Relaxed point defects in MgAl4GeN6 (P21)

Each is one defect in a periodic cell, named by the atoms that it adds and removes. Nearby atoms may have rearranged, and its site needn't be the most stable one. Unless it was free, the lattice is the bulk crystal's, which may come from another functional.

One N vacancy (Al64Ge16Mg16N95, charge +2, atomic moments summing to 0.5 μB), loosely relaxed in r2SCAN:
191
Lattice="6.3149 -10.0808 -0.0009 6.3149 10.0808 -0.0009 0.1882 0 16.3056" pbc="T T T"
N 7.017 -8.162 0.4
N 7.029 -3.142 0.382
N 6.963 1.892 0.395
N 7.005 6.941 0.384
Mg 3.937 -5.004 0.519
Ge 7.117 -4.995 0.458
Mg 3.952 -0.274 0.532
Ge 7.122 0.026 0.456
Mg 10.269 0.017 0.526
Ge 0.784 0.068 0.471
Mg 3.937 5.095 0.515
Ge 7.121 5.098 0.469
N 10.341 -2.961 0.564
N 4.017 -2.915 0.559
N 10.345 2.069 0.569
Mg 7.156 -7.538 2.318
N 7.207 -5.467 2.292
Mg 7.189 -2.518 2.307
N 0.893 -0.426 2.294
N 7.207 -0.424 2.288
Mg 7.188 2.537 2.317
N 7.204 4.608 2.29
Mg 7.177 7.572 2.309
Ge 4.053 -2.485 2.404
Ge 10.367 -2.456 2.381
Ge 10.365 2.58 2.382
N 4.03 -5.628 2.456
N 4.033 -0.591 2.488
N 10.348 -0.594 2.462
N 4.029 4.431 2.454
Ge 4.041 2.611 2.605
N 5.523 -8.159 3.312
Al 5.608 -5 3.259
Al 8.75 -4.985 3.274
N 2.542 -3.117 3.277
N 5.537 -3.118 3.31
N 8.87 -3.12 3.273
Al 2.45 0.009 3.284
Al 5.624 0.01 3.274
Al 8.786 0.043 3.268
Al 11.921 0.045 3.262
N 2.516 1.905 3.298
N 5.546 1.902 3.325
N 8.86 1.925 3.27
Al 5.637 5.097 3.266
Al 8.783 5.078 3.269
N 5.525 6.958 3.305
N 5.632 -5.62 5.043
N 8.761 -5.625 5.045
N 8.761 -0.581 5.046
N 11.947 -0.582 5.042
N 5.63 4.454 5.038
N 8.759 4.459 5.047
Al 5.596 -7.529 5.074
Al 2.472 -2.498 5.068
Al 5.607 -2.496 5.081
Al 8.792 -2.489 5.059
N 2.444 -0.585 5.06
N 5.635 -0.584 5.053
Al 8.794 2.549 5.056
Al 2.455 2.556 5.112
Al 5.617 2.555 5.119
Al 5.602 7.593 5.073
N 7.188 -8.147 5.914
Al 4.041 -5.013 5.923
Al 7.189 -5.013 5.936
N 4.036 -3.101 5.948
N 7.204 -3.104 5.907
N 10.351 -3.1 5.945
Al 0.873 0.018 5.94
Al 4.041 0.019 5.928
Al 7.201 0.018 5.938
Al 10.356 0.028 5.92
N 4.034 1.939 5.946
N 7.207 1.934 5.909
N 10.349 1.941 5.946
Al 4.041 5.075 5.924
Al 7.199 5.066 5.935
N 7.195 6.976 5.907
Al 7.192 -7.538 7.721
N 4.044 -5.624 7.712
N 7.194 -5.625 7.717
Al 4.039 -2.499 7.732
Al 7.203 -2.5 7.715
Al 10.354 -2.496 7.729
N 0.877 -0.585 7.721
N 4.045 -0.584 7.715
N 7.198 -0.585 7.72
N 10.36 -0.584 7.708
Al 4.038 2.543 7.736
Al 7.206 2.542 7.718
Al 10.354 2.544 7.727
N 4.044 4.455 7.708
N 7.194 4.455 7.716
Al 7.198 7.582 7.715
N 5.619 -8.145 8.589
Al 5.616 -5.018 8.596
Al 8.778 -5.016 8.577
N 2.457 -3.104 8.593
N 5.625 -3.105 8.586
N 8.776 -3.105 8.592
Al 2.462 0.021 8.579
Al 5.621 0.019 8.594
Al 8.783 0.022 8.578
Al 11.93 0.021 8.595
N 2.455 1.935 8.588
N 5.626 1.934 8.579
N 8.777 1.935 8.591
Al 5.618 5.063 8.593
Al 8.78 5.064 8.578
N 5.622 6.976 8.587
Al 5.62 -7.538 10.375
N 5.619 -5.626 10.4
N 8.782 -5.625 10.354
Al 2.461 -2.497 10.386
Al 5.626 -2.502 10.374
Al 8.779 -2.496 10.385
N 2.464 -0.584 10.357
N 5.621 -0.588 10.396
N 8.786 -0.584 10.355
N 11.932 -0.586 10.397
Al 2.458 2.544 10.378
Al 5.625 2.542 10.363
Al 8.785 2.546 10.38
N 5.618 4.454 10.395
N 8.781 4.457 10.357
Al 5.622 7.583 10.375
Al 4.027 -5.016 11.248
Al 7.217 -5.015 11.233
Al 0.897 0.024 11.231
Al 4.029 0.018 11.237
Al 7.219 0.018 11.227
Al 10.344 0.025 11.248
N 4.058 1.93 11.234
N 7.189 1.93 11.245
Al 4.027 5.068 11.241
Al 7.214 5.069 11.229
N 7.184 -8.147 11.256
N 4.057 -3.106 11.253
N 7.189 -3.108 11.259
N 10.373 -3.105 11.258
N 10.372 1.936 11.26
N 7.184 6.976 11.262
Al 7.197 -7.52 13.034
N 3.951 -5.642 13.033
N 7.295 -5.645 13.001
Al 4.036 -2.494 13.033
Al 7.216 -2.494 13.043
Al 10.352 -2.484 13.038
N 0.971 -0.604 13
N 3.954 -0.61 13.023
N 7.299 -0.614 12.991
N 10.272 -0.603 13.031
Al 4.028 2.56 12.995
Al 7.241 2.562 13.007
Al 10.355 2.558 13.042
N 3.959 4.433 13.024
N 7.284 4.434 12.999
Al 7.204 7.598 13.043
N 2.468 -3.12 13.846
N 2.477 1.915 13.81
N 8.783 1.919 13.846
Ge 8.775 -4.998 13.92
N 8.791 -3.132 13.853
Ge 2.454 0.05 13.896
Ge 8.77 0.049 13.912
Ge 8.765 5.09 13.92
N 5.614 -7.984 14.021
Mg 5.638 -5.037 13.987
N 5.613 -2.952 14.008
Mg 5.641 -0.029 13.967
Mg 11.95 0.013 13.992
N 5.611 2.062 13.955
Mg 5.629 5.073 13.964
N 5.61 7.136 14.019
N 2.49 -0.382 15.748
N 8.802 -0.431 15.742
Mg 2.493 2.516 15.706
Ge 5.813 2.603 15.711
N 8.777 4.575 15.743
Ge 5.7 -7.491 15.848
N 8.813 -5.537 15.754
Mg 2.537 -2.495 15.766
Ge 5.728 -2.489 15.829
Mg 8.882 -2.489 15.776
Mg 8.887 2.519 15.781
Ge 5.704 7.625 15.843
N 5.803 -5.641 15.92
N 5.827 -0.62 15.897
N 12.129 -0.609 15.916
N 5.786 4.415 15.91

One N vacancy (Al64Ge16Mg16N95, charge +3), relaxed in HSE06:
191
Lattice="6.3149 -10.0808 -0.0009 6.3149 10.0808 -0.0009 0.1882 0 16.3056" pbc="T T T"
N 6.999 -8.165 0.411
N 7.03 -3.146 0.38
Ge 7.116 0.019 0.445
N 6.945 1.891 0.394
N 6.993 6.943 0.386
Mg 3.936 -4.975 0.519
Ge 7.117 -4.991 0.461
Mg 3.927 -0.503 0.527
Mg 10.269 0.019 0.53
Ge 0.783 0.071 0.471
Mg 3.933 5.086 0.511
Ge 7.123 5.116 0.474
N 10.347 -2.971 0.57
N 4.014 -2.851 0.558
N 10.354 2.071 0.584
Mg 7.148 -7.531 2.324
N 7.207 -5.46 2.287
Mg 7.189 -2.507 2.307
N 0.896 -0.412 2.289
N 7.202 -0.403 2.274
Mg 7.186 2.547 2.319
N 7.198 4.616 2.281
Mg 7.175 7.584 2.314
Ge 4.054 -2.492 2.434
Ge 10.366 -2.453 2.382
Ge 10.363 2.589 2.389
N 4.029 -5.623 2.452
N 4.032 -0.597 2.499
N 10.346 -0.599 2.462
N 4.028 4.418 2.456
Ge 4.035 2.674 2.858
N 5.515 -8.152 3.313
Al 5.606 -5 3.265
Al 8.734 -4.967 3.28
N 2.54 -3.117 3.281
N 5.541 -3.117 3.312
N 8.872 -3.112 3.27
Al 2.448 -0.002 3.291
Al 5.622 0 3.279
Al 8.788 0.05 3.267
Al 11.917 0.051 3.265
N 2.502 1.903 3.316
N 5.557 1.901 3.346
N 8.859 1.934 3.266
Al 5.648 5.116 3.273
Al 8.784 5.078 3.275
N 5.521 6.967 3.303
N 5.632 -5.619 5.044
N 8.76 -5.631 5.042
N 8.761 -0.577 5.041
N 11.944 -0.58 5.041
N 5.629 4.449 5.035
N 8.757 4.46 5.048
Al 5.589 -7.528 5.079
Al 2.468 -2.499 5.078
Al 5.609 -2.497 5.091
Al 8.793 -2.484 5.062
N 2.44 -0.584 5.065
N 5.637 -0.585 5.056
Al 8.798 2.55 5.06
Al 5.6 7.597 5.077
Al 2.423 2.552 5.159
Al 5.645 2.55 5.166
N 7.169 -8.153 5.931
Al 4.041 -5.012 5.927
Al 7.186 -5.012 5.942
N 4.036 -3.099 5.949
N 7.207 -3.104 5.907
N 10.351 -3.101 5.944
Al 0.866 0.012 5.948
Al 4.04 0.014 5.932
Al 7.207 0.012 5.944
Al 10.356 0.03 5.921
N 4.032 1.941 5.942
N 7.223 1.928 5.924
N 10.347 1.941 5.947
Al 4.04 5.077 5.929
Al 7.2 5.068 5.94
N 7.191 6.975 5.908
Al 7.182 -7.54 7.735
N 4.044 -5.624 7.711
N 7.194 -5.628 7.718
Al 4.038 -2.501 7.735
Al 7.204 -2.503 7.719
Al 10.354 -2.498 7.729
N 0.874 -0.59 7.725
N 4.044 -0.585 7.714
N 7.2 -0.59 7.721
N 10.36 -0.587 7.705
Al 4.036 2.541 7.741
Al 7.215 2.539 7.729
Al 10.355 2.544 7.726
N 4.044 4.451 7.706
N 7.194 4.452 7.717
Al 7.195 7.579 7.72
N 5.612 -8.149 8.594
Al 5.615 -5.02 8.598
Al 8.778 -5.019 8.577
N 2.456 -3.106 8.594
N 5.625 -3.108 8.585
N 8.777 -3.109 8.593
Al 2.46 0.016 8.578
Al 5.621 0.013 8.592
Al 8.786 0.017 8.576
Al 11.927 0.017 8.597
N 2.453 1.932 8.586
N 5.625 1.93 8.571
N 8.784 1.931 8.589
Al 5.617 5.061 8.593
Al 8.78 5.064 8.578
N 5.62 6.972 8.589
Al 5.616 -7.539 10.375
N 5.619 -5.628 10.403
N 8.783 -5.628 10.355
Al 2.46 -2.497 10.384
Al 5.625 -2.507 10.372
Al 8.782 -2.498 10.382
N 2.464 -0.585 10.356
N 5.621 -0.593 10.394
N 8.792 -0.588 10.353
N 11.931 -0.587 10.4
Al 2.457 2.542 10.373
Al 5.625 2.538 10.35
Al 8.796 2.545 10.366
N 5.619 4.45 10.396
N 8.782 4.455 10.357
Al 5.62 7.582 10.373
N 7.182 -8.148 11.249
Al 4.028 -5.018 11.247
Al 7.218 -5.016 11.231
Al 0.896 0.023 11.227
Al 4.03 0.014 11.231
Al 7.223 0.007 11.216
Al 10.345 0.023 11.247
N 4.061 1.928 11.227
N 7.197 1.92 11.212
Al 4.028 5.069 11.235
Al 7.215 5.07 11.222
N 4.057 -3.109 11.252
N 7.191 -3.11 11.257
N 10.373 -3.106 11.261
N 10.371 1.936 11.266
N 7.182 6.975 11.261
Al 7.27 2.558 12.942
Al 7.191 -7.522 13.016
N 3.945 -5.644 13.039
N 7.303 -5.647 13.005
Al 4.034 -2.499 13.026
Al 7.221 -2.495 13.034
Al 10.349 -2.474 13.035
N 0.974 -0.599 13.001
N 3.95 -0.614 13.022
N 7.306 -0.613 12.988
N 10.267 -0.594 13.037
Al 4.023 2.568 12.975
Al 10.357 2.556 13.043
N 3.959 4.435 13.027
N 7.284 4.429 13.001
Al 7.203 7.607 13.035
N 2.463 -3.132 13.834
N 2.481 1.904 13.785
Ge 8.778 -4.994 13.913
N 8.792 -3.136 13.854
Ge 2.456 0.044 13.888
Ge 8.767 0.047 13.911
N 8.774 1.919 13.85
N 5.629 2.049 13.918
Mg 5.625 5.114 13.937
Ge 8.764 5.086 13.915
N 5.616 -7.976 14.037
Mg 5.639 -5.043 13.984
N 5.615 -2.953 14.007
Mg 5.641 -0.05 13.956
Mg 11.951 0.013 13.995
N 5.608 7.157 14.026
Ge 6.053 2.679 15.54
Mg 2.37 2.543 15.632
Mg 2.507 -2.51 15.741
N 2.479 -0.368 15.74
N 8.797 -0.421 15.741
N 8.764 4.578 15.745
N 8.809 -5.539 15.752
Ge 5.749 -2.493 15.813
Mg 8.889 -2.486 15.775
Mg 8.932 2.515 15.789
Ge 5.698 7.634 15.848
Ge 5.689 -7.484 15.86
N 5.805 -5.637 15.929
N 5.83 -0.622 15.891
N 12.132 -0.61 15.925
N 5.787 4.406 15.899

One N vacancy (Al64Ge16Mg16N95, charge +2, atomic moments summing to 0.5 μB), relaxed in HSE06:
191
Lattice="6.3149 -10.0808 -0.0009 6.3149 10.0808 -0.0009 0.1882 0 16.3056" pbc="T T T"
N 7.015 -8.169 0.395
N 7.026 -3.149 0.377
Ge 7.118 0.029 0.449
N 6.955 1.888 0.391
N 7 6.936 0.382
Mg 3.938 -5.001 0.518
Ge 7.118 -4.995 0.454
Mg 3.944 -0.306 0.527
Mg 10.267 0.016 0.525
Ge 0.786 0.067 0.465
Mg 3.936 5.088 0.514
Ge 7.117 5.1 0.462
N 10.346 -2.964 0.568
N 4.021 -2.901 0.561
N 10.348 2.073 0.572
Mg 7.156 -7.539 2.315
N 7.208 -5.463 2.284
Mg 7.19 -2.516 2.304
N 0.894 -0.421 2.285
N 7.207 -0.419 2.277
Mg 7.187 2.537 2.312
N 7.202 4.612 2.28
Mg 7.178 7.573 2.308
Ge 4.054 -2.487 2.407
Ge 10.367 -2.458 2.38
Ge 10.363 2.581 2.381
N 4.03 -5.632 2.456
N 4.033 -0.599 2.487
N 10.348 -0.601 2.462
N 4.029 4.423 2.455
Ge 4.039 2.618 2.632
N 5.517 -8.156 3.308
Al 5.608 -5 3.259
Al 8.749 -4.983 3.273
N 2.546 -3.117 3.276
N 5.535 -3.117 3.307
N 8.873 -3.118 3.27
Al 2.451 0.006 3.28
Al 5.624 0.007 3.27
Al 8.786 0.043 3.264
Al 11.92 0.046 3.26
N 2.519 1.906 3.295
N 5.542 1.902 3.322
N 8.862 1.928 3.266
Al 5.637 5.1 3.263
Al 8.783 5.078 3.267
N 5.523 6.961 3.302
N 5.633 -5.619 5.043
N 8.761 -5.625 5.043
N 8.761 -0.578 5.043
N 11.947 -0.58 5.041
N 5.63 4.454 5.035
N 8.759 4.461 5.046
Al 5.595 -7.528 5.072
Al 2.472 -2.497 5.068
Al 5.607 -2.496 5.08
Al 8.793 -2.487 5.058
N 2.443 -0.583 5.058
N 5.636 -0.583 5.051
Al 2.45 2.554 5.115
Al 5.622 2.553 5.121
Al 8.795 2.55 5.055
Al 5.602 7.594 5.072
N 7.185 -8.147 5.916
Al 4.041 -5.011 5.922
Al 7.19 -5.013 5.936
N 4.037 -3.098 5.948
N 7.205 -3.103 5.906
N 10.352 -3.099 5.945
Al 0.872 0.018 5.94
Al 4.041 0.02 5.927
Al 7.202 0.018 5.938
Al 10.356 0.03 5.919
N 4.034 1.941 5.944
N 7.209 1.934 5.911
N 10.349 1.943 5.946
Al 4.041 5.076 5.923
Al 7.198 5.067 5.935
N 7.194 6.977 5.907
Al 7.191 -7.538 7.724
N 4.045 -5.622 7.711
N 7.194 -5.624 7.717
Al 4.039 -2.498 7.733
Al 7.202 -2.5 7.715
Al 10.354 -2.495 7.729
N 0.877 -0.585 7.722
N 4.044 -0.582 7.713
N 7.198 -0.585 7.719
N 10.36 -0.582 7.707
Al 4.037 2.543 7.736
Al 7.207 2.542 7.719
Al 10.354 2.546 7.727
N 4.044 4.456 7.707
N 7.194 4.456 7.716
Al 7.197 7.582 7.715
N 5.618 -8.145 8.591
Al 5.617 -5.018 8.598
Al 8.779 -5.016 8.578
N 2.457 -3.103 8.594
N 5.625 -3.105 8.586
N 8.776 -3.104 8.594
Al 2.462 0.021 8.579
Al 5.62 0.018 8.594
Al 8.783 0.022 8.578
Al 11.929 0.02 8.597
N 2.456 1.936 8.59
N 5.625 1.934 8.578
N 8.778 1.936 8.592
Al 5.617 5.063 8.594
Al 8.78 5.065 8.578
N 5.621 6.976 8.588
Al 5.62 -7.538 10.376
N 5.619 -5.625 10.402
N 8.783 -5.624 10.355
Al 2.461 -2.495 10.387
Al 5.625 -2.502 10.375
Al 8.78 -2.495 10.385
N 2.465 -0.582 10.357
N 5.621 -0.588 10.397
N 8.788 -0.583 10.355
N 11.932 -0.585 10.399
Al 2.458 2.545 10.38
Al 5.626 2.541 10.363
Al 8.787 2.547 10.378
N 5.619 4.454 10.397
N 8.782 4.458 10.357
Al 5.622 7.583 10.375
Al 7.218 -5.015 11.235
Al 0.898 0.025 11.233
Al 4.03 0.018 11.239
Al 7.22 0.018 11.228
N 4.059 1.931 11.238
N 7.191 1.93 11.241
Al 4.028 5.068 11.243
Al 7.215 5.069 11.23
N 7.184 -8.145 11.257
Al 4.028 -5.016 11.25
N 4.057 -3.106 11.254
N 7.189 -3.107 11.26
N 10.373 -3.104 11.259
Al 10.344 0.025 11.25
N 10.372 1.937 11.262
N 7.184 6.977 11.262
Al 7.198 -7.521 13.035
N 3.947 -5.642 13.037
N 7.3 -5.645 13.004
Al 4.036 -2.495 13.034
Al 7.217 -2.492 13.043
Al 10.351 -2.482 13.04
N 0.976 -0.602 13.003
N 3.95 -0.61 13.026
N 7.303 -0.611 12.994
N 10.267 -0.6 13.036
Al 4.029 2.561 13
Al 7.244 2.561 13
Al 10.356 2.556 13.045
N 3.956 4.435 13.029
N 7.288 4.435 13.002
Al 7.204 7.6 13.044
N 2.467 -3.129 13.841
N 2.479 1.908 13.811
N 8.782 1.914 13.846
Ge 8.776 -4.998 13.921
N 8.791 -3.138 13.852
Ge 2.455 0.047 13.897
Ge 8.769 0.048 13.915
Ge 8.765 5.088 13.921
N 5.615 -7.982 14.032
Mg 5.638 -5.041 13.989
N 5.613 -2.951 14.014
Mg 5.64 -0.03 13.969
Mg 11.95 0.011 13.995
N 5.616 2.066 13.962
Mg 5.63 5.077 13.965
N 5.609 7.142 14.027
N 2.482 -0.388 15.742
N 8.795 -0.43 15.741
Mg 2.484 2.52 15.702
Ge 5.823 2.606 15.704
N 8.772 4.579 15.742
N 8.808 -5.534 15.75
Mg 2.532 -2.505 15.761
Ge 5.732 -2.489 15.829
Mg 8.884 -2.491 15.776
Mg 8.889 2.519 15.784
Ge 5.704 7.626 15.849
Ge 5.7 -7.493 15.855
N 5.808 -5.647 15.926
N 5.829 -0.626 15.9
N 12.132 -0.615 15.922
N 5.787 4.405 15.914

One N vacancy (Al64Ge16Mg16N95, charge +1), relaxed in HSE06:
191
Lattice="6.3149 -10.0808 -0.0009 6.3149 10.0808 -0.0009 0.1882 0 16.3056" pbc="T T T"
N 7.024 -8.174 0.388
N 7.021 -3.15 0.375
N 6.963 1.89 0.391
N 7.006 6.931 0.378
Mg 3.937 -5.025 0.518
Ge 7.117 -4.996 0.451
Mg 3.961 -0.127 0.533
Ge 7.117 0.043 0.454
Mg 10.267 0.009 0.522
Ge 0.793 0.062 0.463
Mg 3.939 5.098 0.52
Ge 7.107 5.085 0.454
N 10.344 -2.951 0.565
N 4.027 -2.947 0.563
N 10.347 2.07 0.567
Mg 7.168 -7.545 2.312
N 7.208 -5.466 2.281
Mg 7.191 -2.523 2.303
N 0.894 -0.43 2.283
N 7.213 -0.433 2.28
Mg 7.188 2.53 2.308
N 7.207 4.611 2.28
Mg 7.18 7.561 2.304
Ge 4.055 -2.482 2.387
Ge 10.368 -2.462 2.38
Ge 4.051 2.566 2.406
Ge 10.366 2.573 2.377
N 4.03 4.416 2.443
N 4.032 -5.643 2.459
N 4.036 -0.602 2.472
N 10.35 -0.604 2.464
Al 5.62 5.079 3.248
N 5.522 -8.161 3.305
Al 5.61 -5.001 3.253
Al 8.771 -5.004 3.259
N 2.553 -3.118 3.272
N 5.531 -3.119 3.303
N 8.875 -3.127 3.269
Al 2.458 0.021 3.267
Al 5.624 0.021 3.259
Al 8.785 0.038 3.261
Al 11.925 0.041 3.255
N 2.546 1.911 3.261
N 5.526 1.907 3.29
N 8.866 1.922 3.268
Al 8.782 5.076 3.261
N 5.523 6.953 3.3
N 5.633 -5.62 5.041
N 8.763 -5.624 5.04
N 2.446 -0.581 5.049
N 5.635 -0.582 5.044
N 8.762 -0.581 5.045
N 11.948 -0.582 5.041
N 5.63 4.456 5.032
N 8.76 4.46 5.045
Al 5.6 -7.53 5.067
Al 2.475 -2.495 5.057
Al 5.606 -2.494 5.07
Al 8.793 -2.493 5.052
Al 8.792 2.549 5.051
Al 2.473 2.55 5.063
Al 5.604 2.55 5.072
Al 5.603 7.589 5.066
N 7.2 -8.143 5.902
Al 4.042 -5.011 5.918
Al 7.195 -5.016 5.929
N 4.038 -3.098 5.947
N 7.203 -3.103 5.905
N 10.353 -3.099 5.945
Al 0.878 0.022 5.932
Al 4.043 0.025 5.919
Al 7.199 0.022 5.93
Al 10.357 0.029 5.917
N 4.036 1.94 5.94
N 7.199 1.938 5.899
N 10.35 1.943 5.946
Al 4.042 5.071 5.916
Al 7.195 5.064 5.927
N 7.198 6.977 5.904
Al 7.199 -7.538 7.711
N 4.044 -5.62 7.71
N 7.195 -5.623 7.715
Al 4.039 -2.496 7.729
Al 7.202 -2.498 7.711
Al 10.354 -2.494 7.727
N 0.879 -0.582 7.718
N 4.045 -0.58 7.71
N 7.196 -0.582 7.716
N 10.36 -0.58 7.709
Al 4.038 2.545 7.726
Al 7.2 2.543 7.709
Al 10.352 2.546 7.727
N 4.045 4.459 7.706
N 7.193 4.458 7.714
Al 7.199 7.583 7.711
N 5.623 -8.142 8.587
Al 5.618 -5.018 8.596
Al 8.78 -5.015 8.577
N 2.457 -3.101 8.595
N 5.625 -3.102 8.587
N 8.774 -3.101 8.594
Al 2.464 0.024 8.579
Al 5.619 0.021 8.595
Al 8.78 0.025 8.578
Al 11.932 0.023 8.595
N 2.458 1.939 8.592
N 5.623 1.938 8.583
N 8.772 1.94 8.595
Al 5.617 5.064 8.594
Al 8.778 5.066 8.578
N 5.623 6.979 8.587
Al 5.622 -7.537 10.377
N 5.619 -5.623 10.401
N 8.783 -5.62 10.356
Al 2.461 -2.493 10.389
Al 5.625 -2.499 10.376
Al 8.778 -2.491 10.389
N 2.467 -0.579 10.358
N 5.62 -0.584 10.398
N 8.783 -0.578 10.358
N 11.934 -0.582 10.4
Al 2.461 2.548 10.386
Al 5.624 2.544 10.372
Al 8.777 2.548 10.39
N 5.618 4.457 10.398
N 8.78 4.461 10.358
Al 5.623 7.584 10.377
Al 7.217 -5.013 11.239
Al 0.9 0.027 11.239
Al 4.03 0.023 11.248
Al 7.216 0.026 11.239
Al 7.213 5.068 11.24
N 7.186 -8.143 11.263
Al 4.027 -5.015 11.253
N 4.058 -3.103 11.257
N 7.188 -3.103 11.263
N 10.373 -3.101 11.259
Al 10.343 0.026 11.254
N 4.058 1.936 11.251
N 7.183 1.938 11.266
N 10.372 1.939 11.261
Al 4.029 5.069 11.25
N 7.185 6.979 11.264
Al 7.202 -7.52 13.048
N 3.947 -5.64 13.037
N 7.298 -5.643 13.006
Al 4.037 -2.49 13.042
Al 10.353 -2.487 13.045
N 0.98 -0.603 13.007
N 3.952 -0.605 13.031
N 7.297 -0.607 13.002
N 10.266 -0.603 13.036
Al 4.036 2.558 13.028
Al 10.352 2.557 13.048
N 3.954 4.437 13.031
N 7.288 4.438 13.006
Al 7.211 -2.488 13.052
Al 7.213 2.561 13.052
Al 7.205 7.595 13.053
N 2.47 -3.126 13.847
N 2.476 1.912 13.833
N 8.783 1.913 13.846
Ge 8.774 -4.999 13.927
N 8.788 -3.136 13.85
Ge 2.457 0.05 13.911
Ge 8.768 0.051 13.921
Ge 8.764 5.088 13.928
N 5.614 -7.985 14.029
Mg 5.636 -5.038 13.995
N 5.611 -2.949 14.021
Mg 5.639 -0.007 13.989
Mg 11.95 0.01 13.996
N 5.597 2.083 14.023
Mg 5.631 5.044 14
N 5.609 7.13 14.028
N 8.792 -0.436 15.74
Mg 2.546 2.515 15.749
N 8.776 4.577 15.74
N 8.807 -5.527 15.75
Mg 2.551 -2.5 15.778
Ge 5.718 -2.482 15.844
Mg 8.878 -2.492 15.778
N 2.495 -0.397 15.751
Mg 8.862 2.517 15.788
Ge 5.707 -7.502 15.855
N 5.811 -5.658 15.924
N 5.82 -0.626 15.917
N 12.137 -0.617 15.92
Ge 5.673 2.561 15.852
N 5.782 4.397 15.938
Ge 5.71 7.62 15.85
